Relaxed crystal structures

VSb4O12 (P1), relaxed in r2SCAN+U:
{"group": "P1", "cell": {"a": 5, "b": 5.42, "c": 7.556, "alpha": 94.93, "beta": 90.15, "gamma": 91}, "sites": [["V", "1a", -0.0016, 0.0001, 0.0013], ["Sb", "1a", 0.0132, 0.3968, 0.3084], ["Sb", "1a", 0.4985, 0.8635, 0.7654], ["Sb", "1a", 0.5151, 0.8715, 0.3021], ["Sb", "1a", 0.9983, 0.3925, 0.776], ["O", "1a", 0.1556, 0.3839, 0.5473], ["O", "1a", 0.1854, 0.7005, 0.8747], ["O", "1a", 0.1938, 0.0589, 0.2128], ["O", "1a", 0.2852, 0.1556, 0.8647], ["O", "1a", 0.3271, 0.5664, 0.2211], ["O", "1a", 0.3581, 0.8881, 0.536], ["O", "1a", 0.6663, 0.5452, 0.7264], ["O", "1a", 0.6708, 0.8675, 0.0295], ["O", "1a", 0.6985, 0.1901, 0.3491], ["O", "1a", 0.8333, 0.0511, 0.7535], ["O", "1a", 0.8348, 0.7036, 0.3583], ["O", "1a", 0.9076, 0.3363, 0.0389]]}

Ca3V2O7 (P21), relaxed in r2SCAN+U:
{"group": "P2_1", "cell": {"a": 5.374, "b": 5.372, "c": 9.957, "beta": 105.65}, "sites": [["Ca", "2a", 0.0538, 0, 0.1278], ["Ca", "2a", 0.2421, 0.0623, 0.501], ["Ca", "2a", 0.4228, 0.0038, 0.8716], ["V", "2a", 0.1538, 0.5279, 0.3007], ["V", "2a", 0.3502, 0.5284, 0.6962], ["O", "2a", 0.0067, 0.0474, 0.8972], ["O", "2a", 0.0469, 0.307, 0.6703], ["O", "2a", 0.1194, 0.8132, 0.6701], ["O", "2a", 0.3158, 0.5177, 0.5057], ["O", "2a", 0.3495, 0.2542, 0.2819], ["O", "2a", 0.3945, 0.5441, 0.8904], ["O", "2a", 0.4215, 0.7466, 0.2787]]}
